Relaxed structures from a DFT study of Pd on C's site in SiC (P63mc); 4H polytype, hexagonal (h) C site

They can include metastable forms, forms that only their symmetry keeps from distorting, and reference structures, such as a clean host or a free molecule. Many lattices were held, and may come from another functional.

A supercell with the defect (35 C, 1 Pd and 36 Si atoms, charge +2), relaxed in r2SCAN:
72
Lattice="9.228 0 0 4.614 7.9917 0 0 0 10.0714" pbc="T T T"
Si 4.615 2.658 0.008
Si 6.156 5.328 0.008
Si 9.229 5.331 0
Si 12.301 5.329 0.008
Si 7.695 7.988 0
Si 10.763 7.988 0
C 1.568 2.679 1.839
C 7.662 2.68 1.839
C 4.614 7.957 1.839
C 4.614 2.664 1.889
C 3.078 5.326 1.889
C 6.151 5.325 1.889
C 9.229 5.326 1.893
C 7.691 7.99 1.893
C 10.767 7.99 1.893
Si 9.229 1.775 2.138
Si 3.085 1.772 2.501
Si 6.144 1.772 2.501
Si 4.615 4.438 2.512
Si 7.689 4.447 2.501
Si 10.769 4.447 2.501
Si 6.159 7.096 2.501
Si 9.229 7.102 2.52
Si 12.298 7.096 2.501
C 3.103 1.767 4.404
C 6.126 1.767 4.402
Pd 9.228 1.775 4.37
C 4.615 4.438 4.413
C 7.684 4.465 4.404
C 10.773 4.465 4.402
C 6.173 7.083 4.402
C 9.229 7.102 4.412
C 12.285 7.083 4.404
Si 4.615 2.671 5.045
Si 3.084 5.321 5.045
Si 6.145 5.323 5.046
Si 9.229 5.34 5.048
Si 7.702 7.983 5.048
Si 10.755 7.983 5.048
Si 1.791 2.808 5.159
Si 7.438 2.808 5.159
Si 4.615 7.699 5.159
C 4.615 2.663 6.927
C 3.077 5.326 6.927
C 6.152 5.326 6.927
C 9.229 5.33 6.922
C 7.694 7.988 6.922
C 10.763 7.989 6.922
C 1.557 2.673 6.973
C 7.672 2.673 6.973
C 4.615 7.969 6.973
Si 1.557 0.876 7.561
Si 4.615 0.884 7.563
Si 7.672 0.876 7.561
Si 3.105 3.567 7.588
Si 6.124 3.567 7.588
Si 9.229 3.571 7.561
Si 4.615 6.182 7.588
Si 7.692 6.215 7.563
Si 10.765 6.215 7.563
C 1.542 0.884 9.44
C 7.687 0.884 9.44
C 9.229 3.555 9.44
C 4.615 0.888 9.452
C 3.094 3.561 9.454
C 6.135 3.56 9.454
C 4.615 6.194 9.454
C 7.69 6.214 9.452
C 10.768 6.214 9.452
Si 1.558 2.673 10.015
Si 7.672 2.674 10.015
Si 4.614 7.969 10.015

A supercell with the defect (127 C, 1 Pd and 128 Si atoms, charge +2), relaxed in r2SCAN:
256
Lattice="12.304 0 0 6.152 10.6556 0 0 0 20.1428" pbc="T T T"
C 1.567 2.681 1.833
C 10.736 2.682 1.834
C 6.153 10.621 1.835
C 3.075 0 1.888
C 6.152 0 1.884
C 9.229 0 1.887
C 4.616 2.667 1.877
C 7.687 2.667 1.877
C 3.08 5.328 1.878
C 6.151 5.327 1.88
C 9.223 5.328 1.878
C 12.303 5.327 1.888
C 4.615 7.987 1.878
C 7.688 7.987 1.878
C 10.765 7.991 1.885
C 13.842 7.991 1.884
Si 12.304 1.776 2.156
Si 3.091 1.776 2.494
Si 6.153 1.776 2.503
Si 9.214 1.776 2.494
Si 4.618 4.442 2.507
Si 7.687 4.442 2.507
Si 10.759 4.453 2.497
Si 13.85 4.453 2.495
Si 6.153 7.1 2.507
Si 9.229 7.104 2.507
Si 12.304 7.109 2.513
Si 15.38 7.104 2.504
Si 7.698 9.755 2.498
Si 10.77 9.766 2.513
Si 13.839 9.766 2.513
Si 16.911 9.755 2.495
C 3.12 1.771 4.402
C 6.154 1.77 4.403
C 9.187 1.773 4.402
Pd 12.311 1.782 4.398
C 4.62 4.444 4.409
C 7.689 4.445 4.409
C 10.746 4.478 4.405
C 13.861 4.481 4.403
C 6.155 7.101 4.409
C 9.233 7.107 4.406
C 12.305 7.106 4.41
C 15.376 7.109 4.404
C 7.712 9.731 4.405
C 16.896 9.734 4.402
C 10.768 9.767 4.41
C 13.842 9.768 4.409
Si 4.656 2.676 5.046
Si 7.65 2.678 5.046
Si 6.154 5.329 5.041
Si 12.302 5.345 5.048
Si 3.107 5.359 5.045
Si 9.202 5.36 5.042
Si 4.605 7.951 5.045
Si 7.705 7.953 5.042
Si 10.769 7.993 5.039
Si 13.838 7.994 5.039
Si 9.241 10.645 5.048
Si 15.366 10.647 5.047
Si 12.304 10.65 5.039
Si 1.815 2.824 5.161
Si 10.496 2.819 5.157
Si 6.151 10.346 5.157
C 3.079 -0.001 6.924
C 6.152 0 6.922
C 9.227 -0.001 6.924
C 4.619 2.667 6.929
C 7.686 2.667 6.929
C 3.081 5.331 6.929
C 6.153 5.328 6.928
C 9.225 5.331 6.927
C 12.304 5.331 6.924
C 4.614 7.987 6.929
C 7.691 7.987 6.927
C 10.766 7.992 6.922
C 13.843 7.992 6.922
C 1.56 2.677 6.975
C 10.747 2.676 6.972
C 6.153 10.633 6.972
Si 1.555 0.878 7.577
Si 4.619 0.887 7.565
Si 7.684 0.887 7.565
Si 10.749 0.878 7.576
Si 3.109 3.571 7.604
Si 6.152 3.555 7.572
Si 9.195 3.572 7.601
Si 12.304 3.571 7.577
Si 4.617 6.214 7.572
Si 7.687 6.214 7.571
Si 10.763 6.221 7.565
Si 13.844 6.221 7.565
Si 6.153 8.84 7.601
Si 9.231 8.874 7.565
Si 12.303 8.879 7.561
Si 15.376 8.875 7.565
C 12.302 8.878 9.448
C 1.537 0.886 9.454
C 4.612 0.887 9.45
C 7.688 0.887 9.45
C 10.764 0.886 9.454
C 3.082 3.555 9.472
C 6.15 3.551 9.456
C 9.219 3.555 9.47
C 12.302 3.551 9.454
C 4.613 6.214 9.455
C 7.688 6.214 9.455
C 10.764 6.214 9.45
C 13.841 6.214 9.45
C 6.151 8.87 9.47
C 9.226 8.878 9.45
C 15.379 8.878 9.45
Si 1.539 2.664 10.085
Si 4.619 2.661 10.089
Si 7.684 2.661 10.088
Si 10.764 2.664 10.085
Si 6.151 5.327 10.085
Si 9.227 5.333 10.088
Si 12.303 5.331 10.081
Si 15.38 5.333 10.089
Si 7.694 7.987 10.088
Si 10.767 7.992 10.078
Si 13.84 7.992 10.078
Si 16.913 7.988 10.088
Si 6.151 10.654 10.084
Si 9.23 10.653 10.081
Si 12.303 10.653 10.078
Si 15.376 10.653 10.081
C 0 0 11.962
C 3.077 0 11.961
C 6.152 0 11.959
C 9.228 0 11.961
C 1.538 2.664 11.962
C 4.616 2.663 11.965
C 7.689 2.663 11.965
C 10.766 2.664 11.962
C 6.152 5.328 11.963
C 9.228 5.33 11.965
C 12.304 5.328 11.961
C 15.38 5.33 11.965
C 4.613 7.991 11.965
C 7.692 7.991 11.965
C 10.766 7.992 11.959
C 13.842 7.992 11.959
Si 3.078 1.776 12.593
Si 6.153 1.774 12.595
Si 9.228 1.776 12.593
Si 12.305 1.777 12.592
Si 4.615 4.441 12.595
Si 7.691 4.441 12.594
Si 10.767 4.442 12.593
Si 13.843 4.442 12.593
Si 6.153 7.104 12.594
Si 9.231 7.106 12.595
Si 12.305 7.106 12.592
Si 15.379 7.106 12.595
Si 7.692 9.768 12.593
Si 10.768 9.768 12.592
Si 13.842 9.768 12.592
Si 16.918 9.768 12.593
C 3.079 1.777 14.482
C 6.154 1.776 14.483
C 9.23 1.777 14.481
C 12.306 1.778 14.481
C 4.616 4.442 14.483
C 7.692 4.442 14.483
C 10.769 4.442 14.481
C 13.844 4.442 14.482
C 6.154 7.106 14.483
C 9.232 7.107 14.483
C 12.306 7.107 14.482
C 15.38 7.107 14.483
C 7.693 9.769 14.481
C 10.769 9.769 14.482
C 13.843 9.769 14.482
C 16.919 9.77 14.481
Si 0.001 0 15.098
Si 3.079 0 15.1
Si 6.153 0 15.104
Si 9.228 0 15.1
Si 1.54 2.665 15.098
Si 4.616 2.664 15.101
Si 7.69 2.664 15.101
Si 10.767 2.665 15.098
Si 3.077 5.33 15.101
Si 6.153 5.329 15.103
Si 9.23 5.33 15.101
Si 12.305 5.331 15.1
Si 4.614 7.992 15.101
Si 7.693 7.992 15.101
Si 10.768 7.993 15.104
Si 13.842 7.993 15.104
C 6.152 0 16.993
C 1.54 2.665 16.986
C 4.617 2.663 16.987
C 7.688 2.663 16.988
C 10.765 2.665 16.986
C 6.152 5.328 16.99
C 9.229 5.331 16.988
C 12.304 5.331 16.988
C 15.38 5.331 16.987
C 7.693 7.991 16.988
C 10.767 7.992 16.993
C 13.842 7.992 16.993
C 16.916 7.991 16.988
C 6.152 10.654 16.986
C 9.231 10.654 16.988
C 15.378 10.654 16.988
Si 1.541 0.885 17.601
Si 4.614 0.887 17.615
Si 7.688 0.887 17.615
Si 10.762 0.885 17.601
Si 3.082 3.555 17.601
Si 6.151 3.552 17.613
Si 9.221 3.555 17.601
Si 12.303 3.556 17.601
Si 4.614 6.215 17.613
Si 7.689 6.215 17.613
Si 10.765 6.217 17.615
Si 13.841 6.216 17.615
Si 6.152 8.872 17.601
Si 9.228 8.878 17.615
Si 12.303 8.879 17.619
Si 15.379 8.879 17.615
C 1.539 0.885 19.5
C 4.612 0.886 19.515
C 7.688 0.887 19.515
C 10.761 0.885 19.5
C 3.088 3.558 19.495
C 6.15 3.551 19.51
C 9.212 3.559 19.496
C 12.302 3.554 19.499
C 4.613 6.213 19.51
C 7.687 6.213 19.51
C 10.764 6.214 19.515
C 13.84 6.214 19.515
C 6.15 8.862 19.496
C 9.226 8.877 19.515
C 12.302 8.878 19.516
C 15.378 8.878 19.515
Si 1.557 2.675 20.069
Si 4.618 2.664 20.125
Si 7.684 2.664 20.125
Si 10.746 2.675 20.07
Si 3.078 5.331 20.125
Si 6.151 5.327 20.129
Si 9.224 5.332 20.126
Si 12.303 5.331 20.128
Si 4.611 7.986 20.125
Si 7.691 7.986 20.126
Si 10.766 7.991 20.133
Si 13.84 7.992 20.133
Si 6.151 10.632 20.07
Si 9.23 10.652 20.128
Si 12.303 10.653 20.133
Si 15.376 10.653 20.127

A supercell with the defect (35 C, 1 Pd and 36 Si atoms, charge +2), relaxed in HSE06 with r2SCAN's correction to the forces for the k-mesh:
72
Lattice="9.2062 0 0 4.6031 7.9728 0 0 0 10.0483" pbc="T T T"
Si 4.6 2.651 0.003
Si 6.138 5.315 0.003
Si 12.269 5.316 0.003
C 1.565 2.674 1.829
C 7.643 2.675 1.829
C 4.603 7.937 1.83
C 3.069 -0.001 1.883
C 6.138 0 1.883
C 4.603 2.659 1.881
C 3.071 5.314 1.881
C 6.137 5.314 1.88
C 9.207 5.315 1.883
Si 9.21 1.774 2.096
Si 3.081 1.77 2.492
Si 6.132 1.77 2.491
Si 4.606 4.431 2.502
Si 7.673 4.441 2.491
Si 10.745 4.441 2.491
Si 6.148 7.083 2.491
Si 9.209 7.089 2.509
Si 12.271 7.083 2.492
Pd 9.212 1.779 4.325
C 3.099 1.77 4.389
C 6.121 1.77 4.386
C 4.61 4.435 4.397
C 7.672 4.461 4.389
C 10.752 4.46 4.386
C 6.163 7.075 4.387
C 9.213 7.093 4.396
C 12.263 7.076 4.389
Si 4.607 2.669 5.027
Si 3.079 5.314 5.027
Si 6.133 5.315 5.028
Si 9.21 5.332 5.031
Si 7.687 7.97 5.031
Si 10.733 7.97 5.031
Si 1.784 2.803 5.144
Si 7.428 2.804 5.144
Si 4.607 7.692 5.143
C 4.604 2.658 6.904
C 3.07 5.315 6.904
C 6.139 5.315 6.904
C 9.208 5.319 6.901
C 7.676 7.971 6.901
C 10.739 7.971 6.901
C 1.554 2.668 6.954
C 7.655 2.668 6.954
C 4.605 7.952 6.953
Si 1.551 0.874 7.538
Si 4.602 0.882 7.54
Si 7.653 0.874 7.538
Si 9.205 3.562 7.538
Si 7.672 6.2 7.54
Si 10.737 6.2 7.54
Si 3.096 3.558 7.564
Si 6.107 3.558 7.565
Si 4.601 6.166 7.564
C 1.532 0.879 9.414
C 4.597 0.882 9.424
C 7.662 0.879 9.414
C 3.082 3.55 9.426
C 6.112 3.55 9.426
C 9.201 3.543 9.414
C 4.598 6.174 9.426
C 7.665 6.195 9.424
C 10.736 6.196 9.425
Si 1.553 2.667 9.982
Si 7.648 2.668 9.982
Si 9.204 5.318 10.043
Si 4.6 7.947 9.983
Si 7.673 7.968 10.043
Si 10.734 7.969 10.043

A supercell with the defect (35 C, 1 Pd and 36 Si atoms, charge +2), relaxed in PBEsol with r2SCAN's correction to the forces for the k-mesh:
72
Lattice="9.2371 0 0 4.6185 7.9995 0 0 0 10.0796" pbc="T T T"
Si 4.615 2.66 0.003
Si 6.159 5.333 0.003
Si 12.309 5.333 0.002
C 1.572 2.684 1.835
C 7.667 2.685 1.835
C 4.619 7.963 1.835
C 3.08 0 1.889
C 6.159 0 1.889
C 4.619 2.668 1.885
C 3.081 5.332 1.885
C 6.157 5.332 1.885
C 9.238 5.333 1.888
Si 9.24 1.78 2.127
Si 3.09 1.777 2.498
Si 6.153 1.777 2.497
Si 4.622 4.446 2.508
Si 7.699 4.455 2.497
Si 10.782 4.455 2.497
Si 6.168 7.107 2.497
Si 9.24 7.113 2.516
Si 12.313 7.107 2.498
C 3.112 1.775 4.4
C 6.139 1.775 4.397
Pd 9.242 1.78 4.363
C 4.625 4.451 4.409
C 7.7 4.479 4.399
C 10.789 4.478 4.397
C 6.187 7.099 4.398
C 9.244 7.118 4.408
C 12.302 7.099 4.4
Si 4.623 2.68 5.043
Si 3.09 5.331 5.043
Si 6.153 5.333 5.043
Si 9.241 5.351 5.045
Si 7.713 7.997 5.046
Si 10.769 7.997 5.046
Si 1.794 2.816 5.157
Si 7.448 2.818 5.158
Si 4.623 7.709 5.16
C 4.62 2.666 6.925
C 3.08 5.333 6.925
C 6.16 5.333 6.925
C 9.239 5.337 6.922
C 7.702 7.997 6.922
C 10.775 7.998 6.922
C 1.557 2.676 6.976
C 7.681 2.676 6.976
C 4.62 7.979 6.977
Si 1.556 0.876 7.561
Si 4.617 0.884 7.563
Si 7.678 0.876 7.561
Si 3.106 3.57 7.587
Si 6.128 3.57 7.588
Si 9.236 3.574 7.561
Si 4.617 6.186 7.588
Si 7.698 6.221 7.563
Si 10.773 6.221 7.563
C 1.537 0.881 9.443
C 7.687 0.882 9.443
C 9.231 3.555 9.443
C 4.612 0.885 9.453
C 3.091 3.561 9.455
C 6.133 3.561 9.456
C 4.613 6.195 9.456
C 7.691 6.216 9.453
C 10.771 6.217 9.453
Si 1.555 2.675 10.016
Si 7.676 2.676 10.016
Si 4.615 7.976 10.016
Si 9.234 5.336 10.074
Si 7.698 7.995 10.074
Si 10.77 7.995 10.074
